Relaxed structures: amorphous SiO2/HfO2 with an oxide layer of 75% Ge and 25% Hg

Each slab has the added oxide between SiO2 below and HfO2 above. Learned potentials melted, quenched and relaxed it. DFT then relaxed only its middle, for up to 12 steps.

A slab (Ge6Hf24Hg2O110Si24), relaxed in r2SCAN:
166
Lattice="10.5 0 0 0 10.5 0 0 0 29" pbc="T T F"
O 0.493 5.216 5.087
O 2.573 7.153 5.275
O 10.473 7.84 5.53
O 10.097 2.412 5.691
Si 1.056 6.641 5.713
O 5.292 7.533 5.795
O 3.752 9.564 5.827
O 7.954 8.522 5.94
Si 0.107 3.94 6.079
Si 3.743 7.962 6.127
O 7.368 5.939 6.155
O 5.491 1.182 6.293
Si 6.806 7.455 6.41
O 10.063 10.273 6.417
Si 9.496 8.738 6.482
O 2.925 1.389 6.566
Si 4.159 0.345 6.719
O 8.011 1.134 6.827
Si 9.605 1.288 6.799
O 1.523 3.655 6.783
O 6.892 3.44 6.947
O 9.396 4.462 7.017
Si 6.64 1.864 7.224
Si 7.82 4.749 7.18
O 1.114 6.364 7.304
Si 2.595 2.684 7.457
O 3.295 7.754 7.691
O 3.906 3.559 7.776
O 6.683 7.696 8.022
O 9.544 8.254 8.043
O 5.128 5.672 8.244
O 10.08 1.79 8.293
O 4.412 10.347 8.255
Si 2.109 6.927 8.437
O 7.615 5.301 8.698
O 6.284 1.548 8.79
O 2.072 2.208 8.893
Si 4.027 4.717 8.897
Si 6.416 6.373 8.906
O 2.719 5.636 9.164
Si 0.58 2.351 9.425
O 1.223 7.855 9.424
Si 5.238 0.503 9.463
Si 10.091 7.813 9.531
O 0.318 3.905 9.784
O 9.742 6.318 10.155
O 5.928 9.831 10.339
O 4.333 4.159 10.372
O 4.325 1.322 10.511
O 6.368 6.65 10.513
O 9.426 8.933 10.485
O 8.376 0.94 10.726
O 0.55 1.408 10.703
O 8.428 3.951 10.685
Si 9.832 4.794 10.717
Ge 8.008 2.471 11.49
Si 8.866 10.065 11.482
O 6.33 2.546 11.754
Si 4.947 1.741 11.95
Si 3.961 4.369 11.948
Si 6.001 9.586 11.948
Si 6.006 6.704 12.106
Si 0.831 0.92 12.202
O 10.334 4.664 12.302
O 5.3 8.174 12.314
O 7.58 9.522 12.318
O 2.169 10.481 12.283
O 2.548 4.943 12.386
O 1.186 7.638 12.388
O 5.076 5.44 12.485
O 10.044 10.466 12.51
O 4.028 2.874 12.629
O 5.256 0.327 12.728
O 0.873 2.257 13.109
O 8.775 2.6 13.055
O 7.223 6.711 13.205
Ge 1.833 9.011 13.204
Si 10.19 3.364 13.337
Hf 1.783 6.21 13.726
O 3.021 7.91 14.038
O 0.971 9.727 14.524
O 10.227 3.881 14.847
O 0.335 6.715 14.9
Ge 7 7.014 14.942
O 5.396 6.366 15.308
O 4.754 2.7 15.527
O 2.988 5.749 15.451
O 6.925 8.631 15.649
O 8.326 6.242 15.789
O 3.585 9.706 15.859
Hf 3.782 7.691 15.983
Hg 8.815 3.135 16.083
O 2.21 1.341 16.186
Hf 4.46 4.503 16.175
Ge 9.85 7.066 16.263
Hf 4.196 1.02 16.439
Hf 1.284 9.78 16.396
O 9.94 8.786 16.664
O 7.325 2.253 17.124
O 2.084 8.037 17.152
O 5.923 4.836 17.443
O 5.072 7.88 17.603
Hf 6.926 8.951 17.634
O 5.637 0.102 17.663
O 0.24 3.525 17.708
O 3.225 3.803 17.683
O 0.476 0.569 17.776
O 10.412 6.348 17.75
Hf 1.714 2.272 17.9
O 7.621 7.234 18.272
O 3.508 1.283 18.407
Ge 6.996 5.643 18.542
O 8.188 10.393 18.611
Ge 7.471 1.598 18.715
Hf 1.209 7.198 18.95
O 8.254 4.598 19.006
O 3.034 6.344 19.083
Hf 4.667 0.107 19.54
Hf 10.065 0.261 19.488
Hf 10.002 3.944 19.471
Hf 4.534 7.498 19.536
O 8.909 2.076 19.614
Hg 4.039 4.024 19.594
O 3.389 9.11 19.681
O 6.108 1.783 19.838
O 0.565 9.008 19.836
O 0.916 2.038 19.899
O 5.883 5.786 19.93
O 6.037 9.067 19.866
O 0.744 5.474 20.015
O 4.809 0.308 21.609
O 10.06 0.306 21.605
O 4.809 3.812 21.611
O 10.061 3.807 21.601
O 4.809 7.308 21.612
O 10.058 7.306 21.602
O 2.089 0.305 21.808
O 7.339 0.305 21.795
O 2.091 3.804 21.805
O 7.34 3.805 21.796
O 2.09 7.307 21.807
O 7.336 7.303 21.803
Hf 0.977 2.054 22.09
Hf 6.224 2.054 22.086
Hf 0.977 5.555 22.087
Hf 6.222 5.553 22.094
Hf 0.976 9.054 22.09
Hf 6.224 9.055 22.089
Hf 3.563 0.305 23.197
Hf 8.81 0.303 23.187
Hf 3.562 3.805 23.198
Hf 8.812 3.802 23.186
Hf 3.562 7.305 23.198
Hf 8.813 7.301 23.188
O 2.417 2.055 23.622
O 4.859 2.058 23.563
O 7.666 2.052 23.61
O 10.108 2.057 23.561
O 2.416 5.555 23.617
O 4.859 5.556 23.573
O 7.667 5.551 23.616
O 10.108 5.552 23.558
O 2.418 9.056 23.621
O 4.861 9.057 23.567
O 7.668 9.056 23.611
O 10.109 9.051 23.561

A slab (Ge6Hf24Hg2O110Si24), relaxed in r2SCAN:
166
Lattice="10.5 0 0 0 10.5 0 0 0 29" pbc="T T F"
O 1.396 0.926 5.209
O 4.021 1.155 5.251
O 2.792 8.955 5.256
O 6.609 2.054 5.405
O 0.823 3.657 5.515
Si 2.76 0.124 5.67
O 9.337 1.757 5.657
O 4.261 6.503 5.706
O 4.731 3.863 5.78
Si 0.438 2.083 5.899
Si 5.057 2.26 5.937
O 1.676 6.366 6.104
Si 2.963 7.455 6.087
O 9.622 5.495 6.316
Si 7.914 2.068 6.41
Si 0.707 5.04 6.453
Si 5.08 5.308 6.505
O 6.716 5.609 6.517
O 8.079 3.522 7.114
Si 8.201 5.135 7.086
O 2.84 0.066 7.289
O 0.707 1.94 7.482
O 7.493 1.018 7.6
O 5.08 1.998 7.55
O 3.342 8.028 7.564
O 5.368 9.921 7.864
O 1.086 4.467 7.966
O 4.499 5.243 8.034
Si 3.788 9.513 8.057
Si 6.01 0.874 8.279
O 8.447 5.785 8.543
Si 0.792 3.009 8.684
O 9.901 2.937 9.493
Si 4.176 5.604 9.573
O 9.6 8.008 9.573
O 3.438 9.616 9.63
O 1.939 2.43 9.715
O 9.688 0.24 9.758
O 6.02 1.101 9.883
Si 8.811 6.596 9.861
O 3.958 7.144 9.957
O 2.837 4.95 10.259
O 5.482 5.083 10.357
Si 9.586 1.702 10.5
O 7.399 7.014 10.537
Si 9.444 9.329 10.509
Si 3.939 8.543 10.728
O 9.715 5.646 10.813
O 7.914 9.481 11.019
O 8.136 2.065 11.083
O 5.461 8.845 11.132
Si 6.569 1.704 11.293
Si 1.867 1.981 11.293
Si 6.918 8.288 11.422
O 0.321 1.573 11.558
O 5.669 2.972 11.747
O 2.867 0.828 11.826
Si 5.506 4.564 11.88
Si 2.578 4.793 11.863
O 10.34 9.083 11.851
O 3.045 8.606 12.073
O 2.218 3.266 12.199
Si 10.154 5.343 12.345
O 1.29 5.652 12.434
O 6.487 0.775 12.621
O 4.058 5.018 12.562
O 6.753 5.165 12.681
O 9.924 3.785 12.751
O 7.048 7.815 12.957
Ge 2.857 10.063 13.052
O 9.177 0.458 13.254
O 9.136 6.223 13.269
Si 10.252 9.756 13.333
Si 7.513 6.352 13.492
O 1.28 9.998 13.813
Ge 7.623 0.87 13.964
Ge 9.745 3.057 14.344
O 3.995 10.096 14.343
O 8.09 2.505 14.516
O 9.585 8.81 14.473
O 0.377 1.832 14.847
O 7.045 6.232 15.003
O 6.903 10.361 15.154
O 10.178 4.484 15.29
O 3.18 1.939 15.48
Hg 3.674 3.933 15.537
O 3.983 5.985 15.612
Hf 5.077 0.146 15.936
Hg 2.144 6.713 15.87
O 0.074 7.06 16.118
Ge 1.563 1.703 16.159
Ge 9.512 8.559 16.163
O 5.716 2.021 16.254
Ge 9.921 5.449 16.674
Hf 6.241 6.784 16.707
O 7.938 8.099 16.771
O 5.185 8.564 16.847
O 1.529 0.263 17.119
O 1.245 3.075 17.174
O 8.325 5.496 17.281
O 5.589 5.002 17.511
O 9.844 9.474 17.569
O 4.363 0.211 17.914
Hf 6.031 3.027 17.876
O 0.631 5.341 17.953
O 7.573 0.156 18.188
O 4.11 3.193 18.603
O 7.903 3.243 18.587
O 3.746 6.936 18.706
O 6.727 7.056 18.733
Hf 4.477 8.797 18.806
Hf 8.021 8.777 18.796
O 1.173 8.267 18.977
Hf 0.838 10.329 18.964
O 10.081 1.671 19.096
Hf 0.837 3.26 19.078
Hf 4.253 5.153 19.305
Hf 7.914 5.344 19.305
O 9.227 7.054 19.44
Hf 8.094 1.365 19.548
O 2.074 1.764 19.549
Hf 4.012 1.301 19.571
O 6.012 1.809 19.588
Hf 0.632 6.561 19.586
O 2.923 9.84 19.832
O 2.322 4.679 19.907
O 6.059 9.299 19.895
O 9.748 4.501 19.957
O 6.09 4.615 19.984
O 9.414 9.827 19.972
O 0.807 0.519 21.551
O 4.317 0.519 21.553
O 7.807 0.519 21.554
O 0.812 5.77 21.551
O 4.315 5.768 21.552
O 7.809 5.769 21.552
O 0.812 3.239 21.74
O 4.314 3.238 21.742
O 7.816 3.239 21.744
O 0.808 8.49 21.754
O 4.311 8.489 21.751
O 7.806 8.488 21.753
Hf 2.563 4.353 22.029
Hf 6.064 4.356 22.029
Hf 9.563 4.354 22.03
Hf 2.559 9.601 22.035
Hf 6.059 9.606 22.041
Hf 9.556 9.602 22.038
Hf 0.81 1.766 23.134
Hf 4.312 1.767 23.136
Hf 7.812 1.768 23.138
Hf 0.808 7.013 23.14
Hf 4.31 7.014 23.14
Hf 7.806 7.013 23.142
O 2.56 0.467 23.507
O 6.06 0.471 23.517
O 9.557 0.468 23.51
O 2.559 5.714 23.507
O 6.061 5.716 23.511
O 9.56 5.716 23.509
O 2.56 2.909 23.554
O 6.062 2.913 23.555
O 9.564 2.911 23.56
O 2.559 8.157 23.563
O 6.057 8.16 23.569
O 9.555 8.157 23.565

A slab (Ge6Hf24Hg2O110Si24), relaxed in r2SCAN:
166
Lattice="10.5 0 0 0 10.5 0 0 0 29" pbc="T T F"
O 1.267 0.123 5.204
O 0.49 7.967 5.308
O 6.557 0.323 5.398
O 2.345 2.781 5.376
O 9.202 10.196 5.444
O 3.813 0.568 5.516
O 9.549 5.747 5.696
Si 2.338 1.19 5.833
O 5.148 8.707 5.805
Si 0.176 9.542 5.776
O 1.743 5.409 5.861
O 7.135 4.186 6.022
O 4.388 4.452 6.089
Si 0.481 6.482 6.094
O 7.004 6.656 6.117
Si 5.132 10.328 6.061
Si 2.765 4.144 6.231
Si 7.849 10.387 6.329
Si 8.097 5.47 6.397
Si 6.256 7.944 6.736
Si 5.749 4.013 6.912
O 7.51 8.94 7
O 1.971 1.234 7.417
O 0.181 9.492 7.39
O 5.652 2.505 7.466
O 7.8 0.941 7.59
O 5.297 0.058 7.687
O 0.517 6.892 7.668
O 2.685 3.723 7.801
O 8.501 5.274 7.973
O 5.387 7.601 8.067
Si 6.307 1.23 8.238
O 5.978 4.854 8.303
Si 2.272 2.344 8.546
Si 0.326 8.301 8.458
Si 7.33 5.212 9.144
O 0.774 2.54 9.173
O 1.688 8.445 9.33
O 9.639 8.291 9.55
O 3.288 1.98 9.721
Si 5.529 7.529 9.673
O 6.365 1.355 9.824
O 6.757 6.501 9.97
O 3.962 7.339 10.122
O 7.957 4.235 10.231
Si 2.868 8.516 10.412
O 3.357 10.054 10.43
O 5.913 8.821 10.571
Si 0.528 2.76 10.739
Si 3.205 1.026 11.11
O 0.932 4.253 11.162
Si 9.684 8.505 11.155
O 9.542 2.455 11.277
O 1.52 1.539 11.417
Si 6.144 1.472 11.436
O 10.438 9.94 11.49
Si 8.325 3.515 11.64
Hg 2.813 4.702 11.603
O 8.206 8.576 11.67
O 4.568 1.63 11.776
O 10.475 7.31 11.935
O 2.36 8.233 11.922
Si 6.721 9.082 11.95
O 6.992 2.69 12.02
O 6.69 0.16 12.187
O 4.543 4.92 12.582
Ge 0.944 0.17 12.696
O 2.787 0.198 12.845
O 8.722 4.523 12.801
Si 1.235 7.658 12.898
O 6.213 8.327 13.297
O 2.873 2.919 13.697
O 1.857 6.428 13.694
O 0.705 8.925 13.88
Ge 4.251 4 14.03
O 0.811 1.204 14.095
Hg 10.092 4.744 14.203
O 8.622 7.971 14.25
Ge 2.604 1.333 14.338
O 6.588 5.961 14.462
Si 7.044 7.559 14.472
O 5.485 2.947 14.572
Ge 9.809 8.917 15.156
O 3.492 4.921 15.348
Si 2.236 6.018 15.284
O 9.533 0.027 15.633
O 3.335 0.752 15.737
O 0.895 5.168 15.657
O 7.21 1.201 15.878
O 2.78 7.368 15.947
Ge 6.301 2.628 16.099
O 6.777 7.692 16.1
O 7.233 4.158 16.293
Ge 6.441 5.831 16.271
O 10.102 8.048 16.592
Hf 8.697 0.813 17.286
O 4.981 2.615 17.341
O 4.993 5.734 17.336
O 9.961 2.577 17.503
O 4.717 9.403 17.636
Hf 3.437 0.564 17.789
O 2.355 2.428 17.786
O 7.454 5.981 17.829
O 2.153 9.454 17.753
O 2.382 5.827 17.921
O 9.885 5.802 17.915
Hf 3.382 7.781 17.858
O 7.825 9.506 17.912
O 7.53 2.378 18.04
Hf 3.479 4.135 18.021
Hf 8.742 7.616 18.034
Hf 8.758 4.112 18.181
O 10.184 0.46 18.846
Hf 0.801 2.336 19.14
Hf 6.158 9.468 19.194
O 4.834 0.761 19.266
Hf 0.852 5.854 19.286
Hf 6.016 5.94 19.342
O 4.879 7.571 19.313
Hf 0.895 9.443 19.344
Hf 6.067 2.352 19.361
O 10.156 7.824 19.402
O 4.857 4.173 19.465
O 10.188 4.023 19.612
O 2.139 0.665 19.714
O 2.173 4.105 19.702
O 2.178 7.668 19.672
O 7.383 7.659 19.733
O 7.264 0.64 19.841
O 7.417 4.235 19.761
O 0.992 2.408 21.401
O 6.238 2.413 21.407
O 0.983 5.912 21.405
O 6.235 5.907 21.392
O 0.985 9.402 21.407
O 6.238 9.403 21.4
O 3.516 2.406 21.6
O 8.764 2.41 21.595
O 3.509 5.907 21.594
O 8.762 5.91 21.604
O 3.513 9.405 21.595
O 8.764 9.411 21.608
Hf 2.401 0.656 21.886
Hf 7.652 0.66 21.891
Hf 2.399 4.157 21.884
Hf 7.648 4.16 21.885
Hf 2.395 7.657 21.889
Hf 7.651 7.659 21.885
Hf 4.984 2.407 22.99
Hf 10.235 2.409 22.984
Hf 4.986 5.907 22.977
Hf 10.233 5.909 22.992
Hf 4.984 9.404 22.983
Hf 10.236 9.408 22.994
O 1.029 0.659 23.357
O 3.838 0.655 23.413
O 6.277 0.656 23.358
O 9.089 0.665 23.419
O 1.028 4.16 23.357
O 3.837 4.158 23.411
O 6.278 4.164 23.357
O 9.087 4.157 23.414
O 1.028 7.659 23.367
O 3.837 7.657 23.41
O 6.277 7.653 23.353
O 9.086 7.66 23.419

A slab (Ge6Hf24Hg2O110Si24), relaxed in r2SCAN:
166
Lattice="10.5 0 0 0 10.5 0 0 0 29" pbc="T T F"
O 7.506 3.908 5.057
O 5.923 6.235 5.247
O 10.264 2.8 5.335
Si 8.931 3.667 5.844
Si 6.281 4.722 5.819
O 4.933 3.802 5.891
O 3.517 6.931 5.876
O 5.306 8.948 5.889
O 1.143 0.468 5.965
O 2.437 2.69 5.971
Si 5.055 7.336 6.113
O 4.754 1.205 6.183
O 9.44 5.187 6.154
Si 0.943 2.064 6.25
O 1.452 8.335 6.371
Si 3.985 2.627 6.52
O 1.377 5.684 6.696
Si 4.836 10.209 6.848
Si 2.263 7.018 6.879
Si 1.723 9.815 6.95
O 8.547 2.899 7.226
O 6.855 5.044 7.308
O 3.308 9.922 7.275
Si 10.419 5.594 7.375
O 5.298 7.05 7.7
O 0.447 2.175 7.82
O 3.798 2.827 8.124
O 10.167 6.987 8.151
O 5.816 10.239 8.153
Si 6.586 6.3 8.292
Si 9.658 3 8.405
O 7.691 7.498 8.357
O 1.031 9.946 8.372
O 2.628 7.058 8.46
O 10.247 4.505 8.557
Si 9.07 7.514 9.194
Si 3.877 2.643 9.724
O 9.545 8.953 9.674
O 4.04 9.059 9.748
Si 5.176 10.226 9.68
O 9.039 2.502 9.806
O 6.216 5.825 9.793
Si 3.055 7.774 9.839
Si 0.583 9.444 9.826
O 4.68 1.242 10.005
O 2.362 2.536 10.231
O 1.636 8.336 10.425
O 4.566 3.952 10.482
O 8.983 6.577 10.478
O 3.77 6.573 10.683
Si 4.993 5.492 10.81
O 0.446 0.134 10.865
O 6.234 9.792 10.861
Si 8.861 2.812 11.385
O 9.078 4.36 11.694
O 7.389 2.416 11.948
Si 9.167 5.949 11.932
Hg 1.989 3.36 11.972
O 9.943 1.994 12.261
O 5.538 5.699 12.34
Si 0.166 0.539 12.389
Si 5.857 9.718 12.445
O 4.33 10.241 12.546
O 0.12 6.287 12.579
O 1.645 0.902 12.945
O 7.987 6.537 12.871
O 6.041 8.241 13.127
O 6.792 0.264 13.301
Si 6.443 6.646 13.308
O 9.895 9.95 13.269
Si 7.002 1.898 13.435
Ge 2.984 0.048 13.611
O 1.671 4.037 13.779
O 5.628 2.636 13.914
Ge 0.62 5.375 14.011
O 2.501 9.007 14.164
O 8.252 2.137 14.481
O 9.485 4.867 14.495
O 3.434 1.249 14.779
O 6.274 6.165 14.876
Hg 8.707 9.641 14.856
O 1.486 6.356 15.133
Si 4.712 2.145 15.19
Ge 9.098 3.418 15.378
O 5.754 1.035 15.817
Hf 2.222 7.992 15.795
O 4.265 3.256 16.234
O 0.013 3.093 16.286
O 7.709 4.012 16.349
O 7.224 9.27 16.264
Ge 7.049 5.701 16.405
O 0.577 8.788 16.384
O 4.229 8.829 16.395
Ge 5.602 9.938 16.395
O 8.109 6.938 16.959
O 6.07 5.117 17.815
O 2.377 7.42 17.932
O 2.157 2.111 18.047
O 9.056 2.079 18.139
O 2.125 4.613 18.119
Hf 3.798 3.271 18.207
O 9.285 9.637 18.236
O 5.587 10.125 18.157
O 5.741 2.44 18.322
Hf 0.402 3.264 18.268
Hf 7.626 8.432 18.324
O 2.307 9.911 18.289
Hf 0.629 8.764 18.37
Hf 7.516 3.365 18.547
O 9.241 4.7 18.504
O 5.783 7.636 18.484
Hf 3.991 8.637 18.637
O 0.3 7.034 19.449
Hf 2.219 5.949 19.562
Hf 9.159 0.688 19.665
Hf 2.174 0.844 19.703
Hf 5.709 0.925 19.748
Hf 5.735 5.994 19.685
O 8.022 6.966 19.683
O 0.395 1.895 19.837
Ge 9.456 5.867 19.837
O 3.895 1.932 19.867
O 4.088 4.648 19.865
O 3.881 7.123 19.98
O 7.496 1.876 20.051
O 7.434 9.805 20.059
O 0.493 9.879 20.142
O 7.213 4.545 20.169
O 0.507 4.674 20.175
O 4.034 9.909 20.194
O 2.226 0.508 21.79
O 5.726 0.512 21.79
O 9.227 0.507 21.791
O 2.225 5.756 21.774
O 5.722 5.76 21.773
O 9.229 5.756 21.777
O 2.226 3.226 21.975
O 5.727 3.231 21.977
O 9.23 3.226 21.973
O 2.225 8.481 21.981
O 5.727 8.485 21.985
O 9.225 8.481 21.981
Hf 0.478 4.343 22.256
Hf 3.976 4.342 22.255
Hf 7.479 4.343 22.253
Hf 0.476 9.595 22.273
Hf 3.976 9.595 22.272
Hf 7.477 9.597 22.274
Hf 2.226 1.758 23.372
Hf 5.728 1.76 23.372
Hf 9.228 1.761 23.372
Hf 2.225 7.002 23.363
Hf 5.725 7.003 23.363
Hf 9.226 7.004 23.364
O 0.479 0.461 23.749
O 3.977 0.461 23.748
O 7.477 0.463 23.749
O 0.479 5.707 23.733
O 3.974 5.706 23.731
O 7.474 5.708 23.727
O 0.476 2.905 23.791
O 3.975 2.904 23.788
O 7.479 2.905 23.787
O 0.474 8.148 23.794
O 3.974 8.147 23.792
O 7.476 8.149 23.796

A slab (Ge6Hf24Hg2O110Si24), relaxed in r2SCAN:
166
Lattice="10.5 0 0 0 10.5 0 0 0 29" pbc="T T F"
O 0.204 5.249 5.177
O 2.096 7.242 5.31
O 9.776 2.42 5.432
O 10 7.893 5.533
O 7.37 8.236 5.515
O 7.091 1.838 5.577
O 4.869 7.239 5.646
O 8.949 10.359 5.641
Si 0.604 6.722 5.798
Si 10.411 3.842 6.014
Si 8.625 1.405 6.064
Si 8.78 8.806 6.114
O 4.255 3.054 6.182
Si 3.409 7.758 6.155
O 3.461 9.398 6.179
Si 6.324 7.329 6.368
Si 5.748 2.313 6.465
O 1.421 3.504 6.597
O 7.015 5.874 6.557
O 9.135 4.276 6.927
O 5.224 0.851 6.986
Si 2.862 2.906 7.104
Si 3.783 0.12 7.211
O 2.651 1.291 7.173
O 6.499 3.457 7.337
Si 7.624 4.631 7.381
O 0.657 6.54 7.415
O 3.221 7.095 7.633
O 8.755 1.414 7.707
O 6.136 8.044 7.832
O 8.639 8.682 7.762
Si 1.826 6.92 8.456
O 3.176 3.6 8.562
Si 7.291 8.768 8.722
O 3.758 9.966 8.672
O 7.843 4.937 8.945
O 1.561 8.499 9.04
O 7.026 10.352 8.969
Si 8.085 1.048 9.129
Hg 4.299 4.98 9.383
Si 2.327 9.876 9.543
O 7.375 2.398 9.61
O 1.296 0.71 9.657
O 1.969 5.93 9.704
O 9.828 3.144 10.044
Si 8.202 3.745 10.102
O 7.636 8.015 10.11
O 9.272 0.634 10.176
O 4.979 6.591 10.32
Si 0.061 1.603 10.393
Hg 0.178 5.792 10.532
O 2.971 9.678 11.002
O 8.794 5.725 11.093
Si 8.073 7.176 11.435
O 7.466 3.818 11.561
O 0.557 1.853 11.906
Si 5.062 6.681 11.906
O 9.339 7.9 12.207
O 6.675 6.824 12.267
O 5.688 1.993 12.406
Si 3.3 9.318 12.507
O 3.034 1.843 12.618
O 4.177 5.452 12.612
O 4.381 8.055 12.562
Si 7.027 2.865 12.775
Si 1.573 2.378 13.049
O 1.756 3.996 12.997
O 7.174 9.553 12.958
O 8.273 1.833 13.07
O 1.684 6.525 13.157
Si 4.442 1.495 13.304
O 1.909 9.198 13.273
O 4.378 10.34 13.258
Si 2.681 5.279 13.442
Hf 0.31 7.979 13.506
Ge 8.13 0.215 13.778
O 6.604 3.824 14.029
O 9.815 10.1 14.265
Hf 5.762 8.823 14.377
O 1.075 1.826 14.503
O 4.565 2.084 14.794
O 5.409 6.889 14.755
O 3.322 4.994 14.904
O 9.967 6.923 14.902
Hf 5.321 5.009 15.022
O 6.976 0.582 15.069
Ge 0.521 0.411 15.404
O 7.437 8.514 15.426
O 4.583 9.408 15.813
O 1.68 9.806 16.015
O 7.429 5.927 16.081
Hf 6.015 1.889 16.18
O 8.214 2.868 16.281
Ge 10.286 6.545 16.548
Si 7.558 7.502 16.607
O 5.912 3.981 16.802
O 10.073 0.795 16.864
O 1.403 6.868 16.866
Ge 7.951 4.491 16.963
O 9.79 4.953 17.175
O 9.056 7.611 17.338
Hf 3.388 9.804 17.312
O 4.785 0.991 17.41
Ge 8.801 1.759 17.591
O 2.59 4.009 17.599
O 7.24 1.028 17.832
O 6.696 7.829 17.931
O 2.199 1.051 17.987
O 3.578 7.815 17.979
Hf 2.6 5.929 18.165
Ge 2.767 2.61 18.614
O 7.808 4.42 18.671
O 9.657 2.477 18.91
O 4.375 5.762 19.129
O 4.442 9.746 19.188
O 9.505 9.761 19.218
Hf 5.722 0.836 19.314
O 4.377 2.679 19.314
Hf 5.168 7.795 19.346
Hf 0.539 0.579 19.364
Hf 5.852 4.362 19.44
Hf 8.464 8.151 19.432
Hf 10.018 4.629 19.529
O 1.337 5.659 19.614
O 9.299 6.356 19.761
O 1.507 2.603 19.875
O 6.836 9.43 19.906
O 1.669 9.695 19.91
O 6.716 2.553 19.962
O 6.626 6.27 19.966
O 0.232 0.856 21.505
O 5.48 0.854 21.506
O 0.231 4.354 21.502
O 5.48 4.355 21.508
O 0.23 7.86 21.504
O 5.481 7.853 21.504
O 2.76 0.859 21.699
O 8.01 0.852 21.705
O 2.759 4.358 21.701
O 8.007 4.351 21.701
O 2.758 7.86 21.697
O 8.008 7.856 21.703
Hf 1.645 2.608 21.988
Hf 6.894 2.602 21.991
Hf 1.645 6.109 21.985
Hf 6.895 6.103 21.99
Hf 1.642 9.609 21.985
Hf 6.894 9.604 21.99
Hf 4.228 0.856 23.091
Hf 9.482 0.853 23.093
Hf 4.231 4.356 23.092
Hf 9.482 4.353 23.088
Hf 4.228 7.857 23.088
Hf 9.481 7.856 23.091
O 0.276 2.607 23.461
O 3.083 2.608 23.517
O 5.525 2.604 23.465
O 8.335 2.604 23.518
O 0.277 6.108 23.458
O 3.085 6.109 23.512
O 5.527 6.108 23.464
O 8.337 6.103 23.513
O 0.272 9.609 23.46
O 3.078 9.608 23.515
O 5.519 9.604 23.458
O 8.33 9.605 23.523
